Relaxed point defects in CdZnTe2 (P-4m2)

Each is one defect in a periodic cell, named by the atoms that it adds and removes. Nearby atoms may have rearranged, and its site needn't be the most stable one. Unless it was free, the lattice is the bulk crystal's, which may come from another functional.

One Te vacancy (Cd12Te23Zn12, charge +2), relaxed in r2SCAN+rVV10:
47
Lattice="-4.4362 -8.8724 -6.3464 4.4362 -8.8724 6.3464 -8.8724 4.4362 6.3464" pbc="T T T"
Zn -7.213 -6.662 -2.821
Te -2.307 -13.317 -1.771
Te -6.636 -8.9 -1.712
Te -2.228 -8.916 -1.691
Te -6.626 -4.422 -1.717
Te -2.218 -4.399 -1.691
Cd -4.48 -13.256 0.001
Cd -4.443 -8.819 0.034
Cd -8.837 -4.471 0.044
Cd -4.429 -4.486 0.037
Cd 0.01 -8.906 0.055
Cd 0.022 -4.404 0.05
Te -4.463 -11.068 1.696
Te -8.836 -6.683 1.72
Te -0.006 -6.655 1.705
Te -8.782 -2.209 1.685
Te -4.436 -2.247 1.71
Te -0.032 -11.158 1.768
Te -4.415 -6.653 1.753
Te -0.003 -2.149 1.758
Zn -6.686 -11.082 3.12
Zn -11.046 -6.654 3.121
Zn -2.296 -11.079 3.161
Zn -2.194 -6.657 3.183
Zn -6.626 -6.642 3.181
Zn -6.604 -2.225 3.207
Zn -2.262 -2.24 3.159
Zn -10.507 -2.224 3.579
Te -6.556 -13.29 4.588
Te -6.581 -8.895 4.606
Te -2.216 -8.883 4.615
Te 2.141 -8.863 4.577
Te -6.676 -4.444 4.643
Te -2.223 -4.435 4.613
Te -6.663 0.009 4.634
Cd -8.887 -8.415 5.974
Cd -8.865 3.975 5.961
Cd -0.031 -8.94 6.348
Cd -4.437 -4.431 6.313
Cd -4.448 -0.021 6.344
Cd -4.395 -8.824 6.363
Te -0.073 -6.661 7.982
Te -4.443 -2.232 8.042
Te -4.442 -6.625 8.057
Zn -6.636 -6.656 9.474
Zn -2.241 -6.671 9.502
Zn -6.643 -2.217 9.454

One Te vacancy (Cd12Te23Zn12, charge -2), relaxed in r2SCAN+rVV10:
47
Lattice="-4.4362 -8.8724 -6.3464 4.4362 -8.8724 6.3464 -8.8724 4.4362 6.3464" pbc="T T T"
Zn -2.313 -11.077 -3.212
Zn -5.552 -6.621 -2.929
Zn -3.128 -6.647 -2.939
Te -2.172 -13.306 -1.762
Te -2.215 -8.897 -1.699
Te -6.638 -8.83 -1.723
Te -6.65 -4.441 -1.697
Te -2.212 -4.402 -1.699
Cd 0.006 -9.05 0.03
Cd -4.438 -8.97 0.016
Cd -8.924 -4.337 -0.005
Cd -4.435 -4.33 0.025
Cd 0.007 -4.266 0.024
Cd -0.055 -16.951 0.105
Cd -0.035 -14.182 0.13
Te 0.03 -11.434 1.567
Te -0.021 -6.656 1.602
Te -0.035 -1.897 1.583
Te -4.391 -11.167 1.727
Te -4.457 -6.66 1.671
Te -8.911 -6.625 1.687
Te -9.149 -2.206 1.803
Te -4.499 -2.153 1.773
Zn -2.102 -11.144 3.137
Zn -2.219 -6.67 3.122
Zn 2.157 -6.662 3.147
Zn -6.833 -2.203 3.117
Zn -2.177 -2.159 3.146
Zn -6.605 -11.11 3.201
Zn -6.684 -6.691 3.163
Te -6.729 -13.335 4.636
Te -2.191 -8.896 4.587
Te 2.233 -8.892 4.583
Te -6.667 -4.439 4.606
Te -2.172 -4.427 4.571
Te -6.674 0.029 4.598
Te -6.717 -8.891 4.654
Cd -4.442 -8.964 6.32
Cd 0.054 -4.546 6.328
Cd -4.405 -4.43 6.301
Cd -4.448 0.011 6.325
Cd 0.027 -8.787 6.35
Te -4.384 -6.672 8.006
Te -4.423 -2.218 8.047
Te 0.247 -6.655 8.138
Zn -6.675 -6.672 9.449
Zn -2.08 -6.625 9.417

One Te vacancy (Cd12Te23Zn12, charge +1, atomic moments summing to 0.4 μB), loosely relaxed in r2SCAN+rVV10:
47
Lattice="-4.4362 -8.8724 -6.3464 4.4362 -8.8724 6.3464 -8.8724 4.4362 6.3464" pbc="T T T"
Zn -7.108 -6.656 -2.945
Te -6.617 -8.884 -1.751
Te -2.186 -13.328 -1.723
Te -2.219 -8.894 -1.711
Te -6.623 -4.424 -1.749
Te -2.216 -4.416 -1.709
Cd -4.436 -13.255 -0.073
Cd -4.438 -8.829 0.026
Cd -8.875 -4.486 -0.032
Cd -4.439 -4.492 0.03
Cd 0.026 -4.328 0.04
Cd -0.031 -17.28 0.068
Cd -0.053 -13.854 0.14
Cd 0.013 -8.993 0.054
Te 0.003 -11.339 1.643
Te -0.013 -6.657 1.65
Te -8.783 -2.214 1.639
Te 0.028 -1.988 1.644
Te -4.448 -11.082 1.682
Te -8.853 -6.673 1.703
Te -4.417 -2.227 1.689
Te -4.455 -6.667 1.773
Zn -2.213 -11.081 3.091
Zn -11.077 -6.67 3.127
Zn -2.178 -2.225 3.102
Zn -6.653 -11.074 3.165
Zn -6.683 -6.689 3.226
Zn -2.188 -6.655 3.162
Zn -6.601 -2.22 3.187
Zn -10.575 -2.22 3.476
Te -2.225 -8.894 4.584
Te 2.234 -8.85 4.604
Te -6.675 -4.442 4.635
Te -2.221 -4.417 4.582
Te -6.653 0.014 4.622
Te -6.683 -13.266 4.651
Te -6.74 -8.923 4.687
Cd -0.005 -8.916 6.282
Cd -4.459 -8.824 6.293
Cd -4.436 -4.417 6.319
Cd -4.424 -0.013 6.323
Te -4.438 -6.639 8.039
Te -0.09 -6.644 7.966
Te -4.432 -2.214 8.048
Zn -6.662 -6.641 9.453
Zn -2.256 -6.63 9.538
Zn -6.677 -2.205 9.471

One interstitial Te atom (Cd12Te25Zn12, charge -2), loosely relaxed in r2SCAN+rVV10:
49
Lattice="-4.4362 -8.8724 -6.3464 4.4362 -8.8724 6.3464 -8.8724 4.4362 6.3464" pbc="T T T"
Zn -2.338 -6.631 -3.307
Zn -7.276 -6.615 -2.923
Te -2.203 -8.824 -1.777
Te -2.262 -4.45 -1.793
Te -2.148 -13.345 -1.727
Te -6.734 -8.921 -1.622
Te -6.875 -4.339 -1.606
Cd -4.414 -8.867 -0.052
Cd -4.503 -4.422 -0.107
Cd -4.355 -13.386 0.007
Cd -8.818 -8.802 0.218
Cd -8.891 -4.103 0.296
Te -0.07 -11.163 1.617
Te -4.46 -11.11 1.647
Te -4.354 -6.62 1.629
Te 0.007 -6.681 1.658
Te -8.82 -6.496 1.75
Te -4.144 -2.253 1.681
Te 0.141 -2.205 1.66
Te -0.762 -15.526 2.027
Te -8.22 -2.043 2.165
Zn -2.259 -11.109 3.113
Zn 2.112 -11.091 3.103
Zn -6.555 -6.562 3.088
Zn -6.667 -11.214 3.199
Zn -11.018 -6.661 3.194
Zn -2.181 -6.681 3.157
Zn -2.005 -2.208 3.176
Zn -6.073 -2.129 3.439
Te -6.65 -13.606 4.335
Te -6.657 -8.774 4.403
Te -2.234 -8.914 4.594
Te 2.282 -8.906 4.585
Te -2.139 -4.456 4.615
Te -6.495 -4.449 4.687
Te -6.511 0.1 4.789
Cd -4.502 -9.208 6.316
Cd 0.051 -8.954 6.255
Cd -8.825 -4.47 6.263
Cd -8.885 -0.015 6.267
Cd -8.789 -13.17 6.374
Cd -8.81 -9.147 6.426
Cd -4.315 -4.521 6.406
Te -6.687 -11.287 6.851
Te -4.664 -6.844 7.887
Te -0.288 -6.783 7.956
Te -4.449 -2.271 8.066
Zn -2.516 -6.852 9.312
Zn -6.67 -2.249 9.495

One interstitial Te atom (Cd12Te25Zn12, charge -1, atomic moments summing to 0.6 μB), loosely relaxed in r2SCAN+rVV10:
49
Lattice="-4.4362 -8.8724 -6.3464 4.4362 -8.8724 6.3464 -8.8724 4.4362 6.3464" pbc="T T T"
Zn -7.101 -6.816 -3.111
Zn -2.702 -6.674 -2.982
Te -6.804 -4.558 -1.826
Te -2.126 -13.367 -1.673
Te -2.251 -8.903 -1.669
Te -6.707 -8.925 -1.571
Te -2.379 -4.43 -1.647
Cd 0.004 -8.908 0.005
Cd -0.092 -4.44 -0.021
Cd -9.017 -4.323 -0.006
Cd -4.673 -4.263 0.03
Cd -4.447 -8.856 0.074
Cd -8.96 -8.834 0.091
Te -7.332 -2.196 1.086
Te -0.066 -11.191 1.642
Te -4.411 -6.557 1.647
Te -4.5 -11.149 1.676
Te 0.041 -6.657 1.668
Te -8.87 -6.536 1.691
Te 0.173 -2.236 1.714
Te -0.525 -15.646 1.823
Te -4.001 -2.218 1.884
Zn -2.281 -11.18 3.114
Zn -6.715 -11.105 3.138
Zn -6.626 -6.562 3.051
Zn -2.181 -6.613 3.069
Zn 2.082 -11.135 3.169
Zn -10.996 -6.702 3.231
Zn 2.197 -6.703 3.21
Zn -1.872 -2.24 3.334
Zn -6.277 -2.188 3.384
Te -6.679 -8.774 4.406
Te -2.21 -8.849 4.408
Te -6.78 -13.385 4.507
Te 2.136 -8.933 4.64
Te -2.149 -4.502 4.674
Te -6.632 -4.446 4.655
Te -6.701 0.041 4.675
Cd -4.423 -8.859 6.214
Cd -0.138 -9.062 6.334
Cd -8.692 -9.09 6.396
Cd 4.397 -8.855 6.35
Cd -4.406 -4.48 6.352
Cd 0.081 -4.534 6.364
Te -6.094 -10.928 7.411
Te -0.274 -6.785 7.987
Te -4.617 -6.734 8.01
Te -4.499 -2.248 8.048
Zn -2.44 -6.701 9.443

Cd in place of one Te atom (Cd13Te23Zn12, charge -4), relaxed in r2SCAN+rVV10:
48
Lattice="-4.4362 -8.8724 -6.3464 4.4362 -8.8724 6.3464 -8.8724 4.4362 6.3464" pbc="T T T"
Cd -4.462 -7.567 -3.464
Zn -2.278 -11.15 -3.05
Te -6.676 -8.921 -1.682
Te -2.143 -8.881 -1.712
Te -2.148 -4.366 -1.653
Te -2.059 -13.352 -1.639
Te -6.737 -4.351 -1.635
Cd -4.392 -9.03 -0.052
Cd -4.436 -4.427 -0.064
Cd -8.972 -4.398 0.041
Cd -0.014 -9.064 0.054
Cd 0.027 -4.435 0.076
Cd -0.03 -17.143 0.167
Cd 0.037 -14.333 0.55
Te -4.422 -6.705 1.633
Te -0.024 -11.286 1.68
Te -8.891 -6.674 1.732
Te 0.008 -6.734 1.694
Te -4.354 -2.244 1.739
Te 0.056 -2.182 1.671
Te -4.413 -11.184 1.75
Te -8.828 -2.204 1.786
Zn -1.898 -14.663 2.343
Zn -11.408 -1.4 2.384
Zn -6.618 -6.762 3.144
Zn -2.222 -6.666 3.131
Zn -6.626 -11.136 3.234
Zn -2.151 -11.059 3.211
Zn 2.076 -11.049 3.221
Zn -6.588 -2.255 3.161
Zn -2.093 -2.224 3.209
Zn 2.147 -6.64 3.257
Te -6.741 -13.39 4.643
Te -2.236 -8.834 4.649
Te -6.643 -4.501 4.622
Te -2.19 -4.477 4.629
Te -6.643 -0.038 4.649
Te -6.795 -8.908 4.655
Te 2.219 -8.875 4.655
Cd -4.532 -8.945 6.297
Cd 0.099 -4.543 6.312
Cd 0.02 -8.86 6.37
Cd -4.429 -4.474 6.354
Cd -4.409 -0.067 6.396
Te -4.542 -6.703 8.063
Te -0.05 -6.691 8.123
Te -4.469 -2.288 8.12
Zn -2.289 -6.688 9.48

Cd in place of one Te atom (Cd13Te23Zn12, charge -3, atomic moments summing to 0.5 μB), relaxed in r2SCAN+rVV10:
48
Lattice="-4.4362 -8.8724 -6.3464 4.4362 -8.8724 6.3464 -8.8724 4.4362 6.3464" pbc="T T T"
Cd -4.517 -7.458 -3.403
Zn -2.256 -11.14 -3.062
Te -6.658 -8.903 -1.704
Te -2.125 -8.876 -1.706
Te -2.052 -13.34 -1.634
Te -6.741 -4.363 -1.636
Te -2.128 -4.348 -1.642
Cd -4.432 -4.458 -0.059
Cd -4.381 -9.023 -0.044
Cd -8.832 -8.918 0.049
Cd -8.967 -4.428 0.045
Cd -0.008 -17.113 0.074
Cd 0.002 -9.125 0.071
Cd 0.055 -4.361 0.093
Cd 0.004 -14.399 0.712
Te -0.01 -11.413 1.672
Te -4.422 -11.182 1.741
Te -8.878 -6.674 1.746
Te -4.441 -6.718 1.651
Te 0.019 -6.723 1.656
Te -8.784 -2.184 1.73
Te -4.378 -2.248 1.72
Te 0.06 -2.048 1.661
Zn -2.109 -14.779 2.428
Zn -11.249 -1.636 2.6
Zn -2.208 -6.657 3.097
Zn -6.624 -11.094 3.243
Zn -2.159 -11.091 3.188
Zn 2.109 -11.06 3.198
Zn -6.624 -6.78 3.192
Zn 2.152 -6.617 3.237
Zn -6.589 -2.251 3.192
Zn -2.117 -2.2 3.173
Te -6.714 -13.368 4.631
Te 2.214 -8.871 4.628
Te -2.22 -8.845 4.592
Te -6.644 -4.499 4.63
Te -2.2 -4.455 4.578
Te -6.836 -8.918 4.725
Te -6.628 -0.022 4.652
Cd -4.504 -8.906 6.246
Cd 0.008 -8.887 6.336
Cd -4.409 -4.452 6.34
Cd 0.07 -4.495 6.253
Te -4.53 -6.694 8.04
Te -0.145 -6.67 8.04
Te -4.449 -2.273 8.111
Zn -2.323 -6.678 9.507

Zn in place of one Te atom (Cd12Te23Zn13, charge -4), loosely relaxed in r2SCAN+rVV10:
48
Lattice="-4.4362 -8.8724 -6.3464 4.4362 -8.8724 6.3464 -8.8724 4.4362 6.3464" pbc="T T T"
Zn -4.427 -7.56 -3.773
Zn -2.283 -11.126 -3.086
Te -6.671 -8.776 -1.798
Te -2.172 -8.799 -1.815
Te -6.75 -4.299 -1.683
Te -2.168 -4.338 -1.68
Te -2.043 -13.311 -1.625
Cd -4.406 -8.917 -0.145
Cd -4.457 -4.385 -0.09
Cd -0.083 -9.1 -0.014
Cd -8.803 -8.919 -0.026
Cd -8.97 -4.386 0.026
Cd -0.009 -17.236 0.138
Cd 0.012 -4.495 0.053
Cd -0.025 -14.384 0.708
Te -4.442 -6.65 1.62
Te 0.054 -2.236 1.63
Te -0.042 -11.304 1.658
Te -4.446 -11.077 1.682
Te 0.005 -6.776 1.678
Te -8.898 -6.665 1.697
Te -8.841 -2.161 1.738
Te -4.377 -2.187 1.693
Zn -1.925 -14.975 2.595
Zn -11.412 -1.621 2.564
Zn -2.185 -11.01 3.145
Zn -6.641 -6.735 3.142
Zn -2.228 -6.602 3.098
Zn -6.608 -2.213 3.133
Zn -2.105 -2.131 3.147
Zn -6.637 -11.048 3.21
Zn 2.063 -11.021 3.185
Zn 2.146 -6.587 3.248
Te -6.721 -13.329 4.597
Te -2.257 -8.786 4.607
Te 2.225 -8.846 4.628
Te -6.661 -4.46 4.602
Te -2.213 -4.395 4.585
Te -6.657 0.003 4.621
Te -6.847 -8.865 4.681
Cd -4.549 -8.892 6.262
Cd 0.005 -8.802 6.321
Cd 0.074 -4.451 6.262
Cd -4.439 -4.429 6.329
Te -4.545 -6.661 8.035
Te -0.071 -6.613 8.058
Te -4.477 -2.236 8.091
Zn -2.294 -6.643 9.458

Zn in place of one Te atom (Cd12Te23Zn13, charge +1, atomic moments summing to 0.5 μB), loosely relaxed in r2SCAN+rVV10:
48
Lattice="-4.4362 -8.8724 -6.3464 4.4362 -8.8724 6.3464 -8.8724 4.4362 6.3464" pbc="T T T"
Zn -6.817 -6.651 -3.033
Te -2.253 -13.329 -1.767
Te -6.7 -8.885 -1.681
Te -2.27 -8.889 -1.712
Te -6.689 -4.412 -1.679
Te -2.268 -4.407 -1.704
Cd -0.02 -9.001 0.047
Cd -4.49 -8.826 0.027
Cd -8.902 -4.469 0.038
Cd -4.49 -4.46 0.043
Cd -0.02 -4.3 0.055
Te -0.022 -11.34 1.642
Te -0.038 -6.655 1.629
Zn -0.558 -15.538 1.675
Te -4.408 -11.095 1.668
Te -8.869 -6.669 1.731
Te -8.818 -2.197 1.682
Te -4.42 -2.211 1.716
Te -0.003 -1.965 1.652
Te -4.445 -6.652 1.757
Zn -6.614 -11.09 3.106
Zn -2.22 -11.12 3.146
Zn -11.096 -6.652 3.12
Zn 2.154 -6.682 3.113
Zn -6.665 -6.638 3.194
Zn -2.196 -6.647 3.168
Zn -6.601 -2.218 3.197
Zn -2.196 -2.188 3.156
Zn -10.598 -2.209 3.523
Te -6.598 -13.289 4.579
Te -6.596 -8.902 4.589
Te -2.187 -8.89 4.578
Te 2.183 -8.887 4.586
Te -2.205 -4.417 4.584
Te -6.699 0.008 4.645
Te -6.691 -4.436 4.652
Cd -8.822 -13.002 6.201
Cd -8.83 -9.168 6.2
Cd -0.015 -8.873 6.344
Cd -4.389 -8.828 6.313
Cd -0.019 -4.452 6.328
Cd -4.422 -4.4 6.307
Cd -4.491 -0.025 6.374
Te -4.459 -6.631 8.03
Te -0.07 -6.655 8.06
Te -4.446 -2.233 8.08
Zn -6.678 -6.669 9.439
Zn -2.283 -6.673 9.521

Zn in place of one Te atom (Cd12Te23Zn13, charge -3, atomic moments summing to 0.5 μB), relaxed in r2SCAN+rVV10:
48
Lattice="-4.4362 -8.8724 -6.3464 4.4362 -8.8724 6.3464 -8.8724 4.4362 6.3464" pbc="T T T"
Zn -4.367 -6.909 -4.111
Zn -2.278 -11.061 -3.187
Te -2.231 -13.301 -1.776
Te -6.669 -8.734 -1.813
Te -2.13 -4.444 -1.655
Te -6.741 -4.34 -1.672
Te -2.097 -8.913 -1.645
Cd -4.45 -8.866 -0.121
Cd -4.436 -4.403 -0.08
Cd -8.776 -8.915 -0.025
Cd -8.943 -4.399 0.037
Cd 0.041 -9.101 0.116
Cd 0.032 -4.33 0.103
Cd -0.314 -14.167 0.246
Te 0.029 -1.995 1.608
Te -0.02 -11.395 1.675
Te -4.437 -11.058 1.67
Te -8.886 -6.672 1.705
Te -0.021 -6.702 1.659
Te -4.464 -6.645 1.657
Te -4.39 -2.19 1.69
Te -8.813 -2.192 1.765
Zn -2.116 -15.174 2.768
Zn -2.241 -6.619 3.118
Zn -11.121 -2.243 3.115
Zn -2.128 -2.091 3.131
Zn -6.622 -11.075 3.194
Zn -2.187 -11.057 3.152
Zn 2.116 -11.14 3.194
Zn -6.657 -6.731 3.183
Zn 2.135 -6.677 3.187
Zn -6.593 -2.21 3.171
Te -2.245 -4.369 4.549
Te -6.674 -13.342 4.584
Te 2.227 -8.908 4.599
Te -2.27 -8.822 4.604
Te -6.658 -4.463 4.628
Te -6.835 -8.895 4.689
Te -6.639 0.002 4.656
Cd -4.55 -8.915 6.294
Cd 0.007 -8.834 6.292
Cd -4.428 -4.438 6.341
Cd -0.017 -4.418 6.271
Cd -8.835 -12.635 6.352
Te -4.52 -6.68 8.041
Te -0.114 -6.622 8.008
Te -4.459 -2.238 8.087
Zn -2.289 -6.676 9.483

One interstitial Zn atom (Cd24Te48Zn25, charge +2), relaxed in r2SCAN+rVV10:
97
Lattice="0 8.8724 12.6927 8.8724 -13.3086 0 8.8724 13.3086 0" pbc="T T T"
Cd 4.484 -4.447 0.007
Cd 8.893 -4.433 0.007
Cd 8.88 -0.004 0.008
Cd 8.887 4.43 0.006
Cd 4.47 4.452 0.005
Cd 13.3 4.456 -0.001
Te 8.877 -11.068 1.71
Te 8.886 -6.664 1.735
Te 4.471 -2.217 1.703
Te 8.878 -2.221 1.725
Te 13.281 -2.22 1.697
Te 4.468 2.22 1.704
Te 8.881 2.216 1.72
Te 13.288 2.222 1.697
Te 4.449 6.655 1.718
Te 8.886 6.659 1.735
Te 13.32 6.656 1.717
Te 8.878 11.059 1.707
Zn 6.653 -6.643 3.167
Zn 11.118 -6.647 3.171
Zn 6.674 -2.232 3.183
Zn 11.08 -2.235 3.183
Zn 6.677 2.236 3.176
Zn 11.085 2.233 3.177
Zn 2.311 2.303 3.178
Zn 15.439 2.303 3.175
Zn 6.655 6.64 3.167
Zn 11.117 6.64 3.17
Zn 6.562 10.998 3.166
Zn 11.185 11 3.172
Zn 8.904 13.3 3.175
Te 6.67 -4.44 4.629
Te 11.089 -4.443 4.628
Te 6.669 0.003 4.615
Te 11.106 0.001 4.614
Te 15.513 -0.005 4.637
Te 6.675 4.44 4.627
Te 11.092 4.438 4.628
Te 15.531 4.461 4.646
Te 6.662 8.846 4.641
Te 11.102 8.845 4.647
Te 2.267 -0.005 4.651
Te 2.231 4.459 4.651
Cd 8.88 -4.433 6.348
Cd 4.469 4.462 6.335
Cd 13.298 4.459 6.338
Cd 4.427 8.848 6.331
Cd 8.88 8.844 6.35
Cd 13.337 8.843 6.338
Cd 8.88 -8.844 6.35
Cd 8.889 0.006 6.354
Cd 8.883 4.438 6.351
Cd 4.632 -0.005 6.496
Cd 13.163 -0.004 6.479
Cd 8.886 13.311 6.475
Te 8.888 -6.642 8.068
Te 8.884 -2.217 8.059
Te 8.891 2.218 8.062
Te 4.449 2.259 8.075
Te 13.338 2.254 8.072
Te 8.889 6.645 8.068
Te 4.462 6.656 8.067
Te 13.319 6.651 8.073
Te 4.46 11.047 8.074
Te 13.302 11.043 8.08
Te 8.877 11.051 8.074
Te 8.888 15.57 8.079
Zn 6.676 -2.223 9.507
Zn 11.095 -2.228 9.508
Zn 6.685 2.232 9.523
Zn 11.103 2.233 9.516
Zn 2.239 6.663 9.492
Zn 6.681 6.655 9.52
Zn 11.102 6.655 9.52
Zn 15.544 6.66 9.5
Zn 6.668 11.087 9.544
Zn 11.087 11.085 9.544
Zn 6.673 15.525 9.539
Zn 11.11 15.522 9.53
Te 6.631 -0.01 10.962
Te 11.146 -0.011 10.956
Te 6.682 4.44 10.979
Te 11.099 4.438 10.976
Te 2.282 4.454 10.961
Te 15.512 4.456 10.971
Te 2.265 8.868 10.968
Te 6.675 8.867 10.975
Te 11.083 8.866 10.974
Te 15.495 8.872 10.967
Te 6.676 13.31 10.979
Te 11.093 13.311 10.974
Cd 8.879 -4.44 12.57
Cd 8.892 0.169 12.554
Cd 8.904 17.57 12.554
Cd 13.302 4.42 12.691
Cd 4.472 8.874 12.687
Cd 13.288 8.874 12.684

One interstitial Cd atom (Cd25Te48Zn24, charge +2), relaxed in r2SCAN+rVV10:
97
Lattice="0 8.8724 12.6927 8.8724 -13.3086 0 8.8724 13.3086 0" pbc="T T T"
Cd 4.546 -0.103 0.003
Cd 8.892 -0.02 0
Cd 13.294 -0.019 0.003
Cd 2.223 2.211 0.011
Cd 4.542 4.541 0.001
Te 8.872 -6.615 1.738
Te 4.438 -2.254 1.745
Te 8.883 -2.216 1.722
Te 13.305 -2.217 1.723
Te 8.91 2.222 1.689
Te 13.28 2.221 1.693
Te 4.439 6.691 1.739
Te 8.881 6.658 1.718
Te 13.303 6.658 1.718
Te 8.873 11.057 1.741
Te 8.818 -11.086 1.75
Te 4.495 2.217 1.754
Zn 6.634 -6.64 3.166
Zn 11.092 -6.636 3.177
Zn 6.68 -2.23 3.171
Zn 11.094 -2.213 3.177
Zn 11.094 2.218 3.199
Zn 6.679 6.666 3.168
Zn 11.093 6.658 3.174
Zn 6.635 11.073 3.173
Zn 11.091 11.068 3.188
Zn 2.218 2.223 3.281
Zn 6.873 2.221 3.302
Zn 15.322 2.218 3.305
Te 6.652 -4.437 4.63
Te 11.092 -4.429 4.625
Te 2.219 -0.018 4.635
Te 6.656 -0.013 4.636
Te 11.094 0.001 4.632
Te 15.531 -0.016 4.637
Te 11.094 4.439 4.632
Te 2.219 4.463 4.642
Te 6.66 4.454 4.638
Te 15.529 4.453 4.637
Te 6.658 8.868 4.631
Te 11.091 8.863 4.631
Cd 8.877 -4.438 6.324
Cd 8.894 -0.003 6.348
Cd 13.295 -0.005 6.347
Cd 4.443 4.422 6.349
Cd 4.434 8.868 6.326
Cd 8.876 8.871 6.338
Cd 13.307 8.873 6.338
Cd 4.438 0.002 6.353
Cd 8.892 4.459 6.353
Cd 13.296 4.456 6.353
Cd 8.876 13.307 6.356
Cd 8.872 17.729 6.354
Te 8.856 -6.646 8.058
Te 8.847 -2.226 8.053
Te 4.435 2.217 8.057
Te 8.861 2.217 8.058
Te 13.327 2.213 8.058
Te 4.449 6.66 8.057
Te 8.874 6.663 8.064
Te 13.304 6.663 8.06
Te 4.461 11.082 8.052
Te 8.882 11.085 8.052
Te 13.3 11.088 8.051
Te 8.881 15.524 8.06
Zn 11.09 -2.226 9.404
Zn 11.094 2.432 9.402
Zn 2.216 6.428 9.394
Zn 6.627 -2.212 9.505
Zn 6.639 2.236 9.515
Zn 6.668 6.645 9.518
Zn 15.507 6.647 9.517
Zn 11.09 6.695 9.511
Zn 6.681 11.096 9.505
Zn 11.092 11.097 9.513
Zn 6.676 15.543 9.517
Zn 11.096 15.492 9.508
Te 11.092 0.042 10.943
Te 2.223 8.818 10.944
Te 6.62 0.003 10.951
Te 2.219 4.383 10.998
Te 6.657 4.439 10.968
Te 15.528 4.44 10.968
Te 11.094 4.488 10.996
Te 6.693 8.879 10.952
Te 11.094 8.892 10.973
Te 15.491 8.88 10.952
Te 6.692 13.311 10.951
Te 11.093 13.299 10.97
Cd 8.769 0.11 12.691
Cd 4.457 4.425 12.687
Cd 8.859 4.458 12.688
Cd 13.328 4.456 12.69
Cd 17.642 8.772 12.69
Cd 8.893 13.334 12.69
Cd 13.293 13.332 12.691
Cd 8.856 17.733 12.688

Te in place of one Cd atom (Cd23Te49Zn24, charge +2), relaxed in r2SCAN+rVV10:
96
Lattice="0 8.8724 12.6927 8.8724 -13.3086 0 8.8724 13.3086 0" pbc="T T T"
Cd 8.872 -4.427 0.002
Te 0.001 0.004 0
Cd 8.873 0.004 0.012
Cd 8.877 4.438 0
Cd 4.459 4.455 0
Cd 4.5 -0.003 0.055
Cd 13.245 -0.002 0.054
Te 8.873 -6.645 1.732
Te 4.439 -2.238 1.715
Te 8.863 -2.216 1.717
Te 13.283 -2.237 1.713
Te 4.447 2.234 1.714
Te 8.87 2.226 1.715
Te 13.293 2.234 1.714
Te 4.437 6.655 1.723
Te 8.871 6.652 1.735
Te 13.309 6.653 1.72
Te 8.878 -10.964 1.826
Te 8.867 10.969 1.822
Zn 6.645 -6.644 3.169
Zn 11.1 -6.644 3.171
Zn 6.665 -2.209 3.18
Zn 11.059 -2.208 3.18
Zn 2.317 2.206 3.242
Zn 6.673 2.225 3.182
Zn 11.067 2.224 3.183
Zn 15.431 2.21 3.232
Zn 6.644 6.654 3.176
Zn 11.101 6.65 3.172
Zn 6.542 11.104 3.23
Zn 11.178 11.097 3.24
Te 6.65 -4.432 4.621
Te 11.09 -4.431 4.622
Te 6.65 0.005 4.627
Te 11.088 0.005 4.629
Te 2.221 4.443 4.63
Te 6.654 4.444 4.63
Te 11.09 4.444 4.631
Te 15.524 4.444 4.628
Te 6.653 8.876 4.633
Te 11.084 8.866 4.635
Te 2.218 -0.003 4.66
Te 15.52 -0.002 4.655
Cd 8.871 -4.434 6.318
Cd 8.869 0.043 6.331
Cd 4.448 4.422 6.344
Cd 8.872 4.447 6.346
Cd 13.299 4.431 6.344
Cd 4.418 8.875 6.34
Cd 13.321 8.878 6.335
Cd 8.871 17.702 6.338
Cd 4.465 0.01 6.361
Cd 13.275 0.016 6.361
Cd 8.868 8.875 6.358
Cd 8.867 13.296 6.375
Te 8.873 -6.663 8.029
Te 8.877 -2.211 8.033
Te 4.433 2.22 8.069
Te 8.873 2.231 8.063
Te 13.309 2.229 8.066
Te 4.437 6.656 8.061
Te 8.868 6.659 8.064
Te 13.307 6.666 8.065
Te 4.444 11.086 8.068
Te 8.875 11.082 8.074
Te 13.309 11.083 8.067
Te 8.87 15.519 8.071
Zn 6.676 -2.118 9.459
Zn 11.08 -2.093 9.454
Zn 6.658 2.245 9.504
Zn 11.088 2.262 9.505
Zn 2.204 6.544 9.452
Zn 15.544 6.534 9.453
Zn 6.66 6.651 9.523
Zn 11.077 6.658 9.519
Zn 6.665 11.092 9.53
Zn 11.089 11.094 9.527
Zn 6.652 15.493 9.512
Zn 11.09 15.497 9.514
Te 2.317 8.879 10.863
Te 15.428 8.854 10.866
Te 6.645 0.021 10.975
Te 11.109 0.037 10.977
Te 2.234 4.416 10.979
Te 6.662 4.442 10.975
Te 15.509 4.408 10.979
Te 11.082 4.453 10.976
Te 6.657 8.871 10.973
Te 11.087 8.874 10.974
Te 6.662 13.3 10.978
Te 11.088 13.302 10.977
Cd 8.877 0.087 12.638
Cd 8.872 17.664 12.639
Cd 4.46 4.416 12.689
Cd 13.286 4.414 12.688
Cd 13.297 13.325 12.687
